Relaxed structures from a DFT study of one Cd atom on free-standing graphene with a trivacancy

They can include metastable forms and reference structures, such as a clean host or a free molecule. Learned potentials proposed many of the starting structures, and made any amorphous part.

A slab (C69Cd), relaxed in r2SCAN+rVV10:
70
Lattice="14.7285 0 0 -7.3642 12.7552 0 0 0 14" pbc="T T F"
C 4.908 0.122 6.323
C 7.363 0.132 6.297
C 9.818 0.122 6.323
C 4.898 1.532 6.326
C 9.828 1.532 6.324
C 7.363 1.554 6.304
C 6.131 2.263 6.312
C 8.595 2.262 6.311
C 3.668 3.639 6.349
C 11.058 3.638 6.346
C 6.136 3.686 6.318
C 8.59 3.686 6.316
C -2.458 4.367 6.335
C 2.455 4.367 6.338
C 4.9 4.384 6.327
C 7.363 4.413 6.313
C 9.826 4.384 6.323
C -2.465 5.792 6.305
C -0.002 5.777 6.326
C 2.462 5.793 6.309
C 4.917 5.828 6.314
C 9.808 5.828 6.31
C 7.362 5.853 6.309
C -3.691 6.525 6.301
C -1.228 6.489 6.302
C 1.225 6.489 6.305
C 3.688 6.525 6.305
C 6.146 6.581 6.307
C 8.579 6.581 6.305
C -1.226 7.906 6.285
C 1.222 7.906 6.287
C -3.692 7.953 6.296
C 3.688 7.953 6.3
C 6.155 8.041 6.302
C 8.569 8.041 6.3
C -2.447 8.623 6.286
C -0.002 8.616 6.281
C 2.443 8.623 6.289
C -4.914 8.705 6.305
C 4.91 8.705 6.306
C 7.362 8.838 6.293
C -2.429 10.034 6.288
C -0.002 10.039 6.28
C 2.425 10.034 6.29
C -4.888 10.132 6.322
C 4.884 10.132 6.32
C 7.36 10.403 6.274
C -3.627 10.743 6.306
C 3.622 10.742 6.307
C -1.214 10.753 6.286
C 1.21 10.753 6.287
C -5.992 11.033 6.324
C 5.985 11.036 6.318
C -3.676 12.144 6.33
C 3.673 12.143 6.33
C -1.225 12.17 6.299
C 1.222 12.17 6.299
C 2.395 1.417 6.435
C 12.333 1.414 6.435
C 3.642 2.187 6.363
C 11.084 2.186 6.36
C -1.233 3.65 6.401
C 1.23 3.651 6.401
C -0.002 4.355 6.387
C -4.955 12.708 6.355
C 4.956 12.704 6.355
C -1.213 2.226 6.567
C 1.211 2.226 6.566
C -0.001 1.617 6.837
Cd 7.377 12.444 7.726

A slab (C69Cd), relaxed in r2SCAN+rVV10:
70
Lattice="14.7285 0 0 -7.3642 12.7552 0 0 0 14" pbc="T T F"
C 0.003 1.652 6.645
C -1.209 2.307 6.648
C 1.216 2.333 6.642
C 1.228 3.738 6.647
C 12.211 0.195 6.713
C 2.45 1.594 6.706
C 9.819 1.559 6.739
C 12.277 1.568 6.687
C 3.682 2.286 6.721
C 8.586 2.262 6.749
C 11.043 2.273 6.717
C -1.225 3.721 6.667
C 3.679 3.702 6.71
C 11.048 3.688 6.73
C -2.456 4.411 6.719
C -0.001 4.433 6.669
C 2.461 4.429 6.694
C 0 5.846 6.732
C 4.883 0.146 6.808
C 7.35 0.142 6.793
C 9.812 0.148 6.77
C 2.464 0.204 6.752
C 4.896 1.56 6.756
C 7.357 1.558 6.763
C 6.131 2.263 6.753
C 6.132 3.675 6.759
C 8.589 3.672 6.766
C 4.904 4.391 6.753
C 7.361 4.373 6.787
C 9.822 4.38 6.773
C -2.454 5.82 6.778
C 2.46 5.838 6.751
C 4.903 5.801 6.808
C 9.826 5.788 6.839
C -3.682 6.51 6.849
C -1.228 6.541 6.784
C 1.23 6.547 6.766
C 3.689 6.533 6.813
C -1.23 7.955 6.842
C 1.233 7.961 6.82
C 0 8.663 6.836
C -0.003 10.08 6.841
C 1.23 10.783 6.828
C -1.246 12.193 6.825
C 1.219 12.194 6.8
C 3.691 12.201 6.792
C 7.362 5.784 6.854
C 6.131 6.484 6.877
C 8.597 6.476 6.903
C -3.68 7.923 6.931
C 3.694 7.951 6.88
C -2.462 8.651 6.908
C 2.466 8.661 6.862
C -2.476 10.074 6.915
C 2.476 10.08 6.862
C -1.237 10.781 6.855
C 3.705 10.779 6.891
C -3.734 12.198 6.855
C 6.129 7.887 6.979
C 8.601 7.876 7.022
C -4.907 8.604 7.04
C 4.925 8.645 6.969
C 4.955 10.082 7.021
C -3.704 10.769 6.972
Cd -7.027 12.41 6.976
C 7.362 8.533 7.086
C -4.918 10.027 7.127
C 6.191 10.715 7.241
C 7.359 9.917 7.262
C 8.578 10.599 7.358

A slab (C69Cd), relaxed in r2SCAN+rVV10:
70
Lattice="14.7285 0 0 -7.3642 12.7552 0 0 0 14" pbc="T T F"
C 7.357 5.809 6.42
C 9.813 5.818 6.425
C -3.684 6.525 6.422
C 6.137 6.52 6.445
C 8.588 6.519 6.388
C -3.667 7.939 6.397
C 8.61 7.938 6.378
C -4.89 8.643 6.392
C -2.429 8.631 6.433
C 7.408 8.661 6.438
C 6.104 2.253 6.545
C 6.112 3.667 6.504
C 8.567 3.688 6.523
C 4.878 4.362 6.509
C 7.341 4.387 6.469
C 9.798 4.407 6.514
C -2.459 5.825 6.489
C 0.008 5.817 6.548
C 2.457 5.797 6.532
C 4.902 5.795 6.483
C -1.217 6.521 6.496
C 1.238 6.519 6.535
C 3.685 6.51 6.513
C -1.204 7.933 6.473
C 1.25 7.94 6.549
C 6.162 7.951 6.48
C 0.024 8.643 6.527
C -2.416 10.045 6.464
C -4.867 10.069 6.453
C -3.622 10.734 6.475
C -6.012 10.828 6.55
C -1.196 10.764 6.529
C 4.893 0.117 6.566
C 7.352 0.138 6.608
C 4.87 1.526 6.571
C 7.337 1.557 6.584
C 3.618 2.188 6.609
C 8.561 2.274 6.603
C 3.645 3.634 6.568
C 11.018 3.718 6.627
C -2.477 4.423 6.602
C -0.006 4.404 6.649
C 2.439 4.374 6.568
C 3.701 7.934 6.562
C 2.48 8.65 6.605
C 4.93 8.646 6.587
C 0.03 10.063 6.564
C 7.439 10.108 6.586
C -3.694 12.14 6.561
C -1.231 12.175 6.562
C -4.944 12.748 6.643
C 2.363 1.43 6.717
C 9.79 1.576 6.722
C -1.25 3.731 6.727
C 1.21 3.674 6.668
C 2.49 10.074 6.699
C 1.248 10.776 6.657
C 1.218 12.193 6.681
C 9.796 0.159 6.781
C 11.002 2.312 6.77
C 4.956 10.06 6.781
C 3.71 10.78 6.831
C 1.171 2.257 6.863
C 6.2 10.688 6.884
C 3.67 12.217 6.913
C 12.218 1.629 6.978
C -1.253 2.354 6.996
C 12.155 0.251 7.065
C -0.043 1.689 7.191
Cd 6.91 12.489 7.622
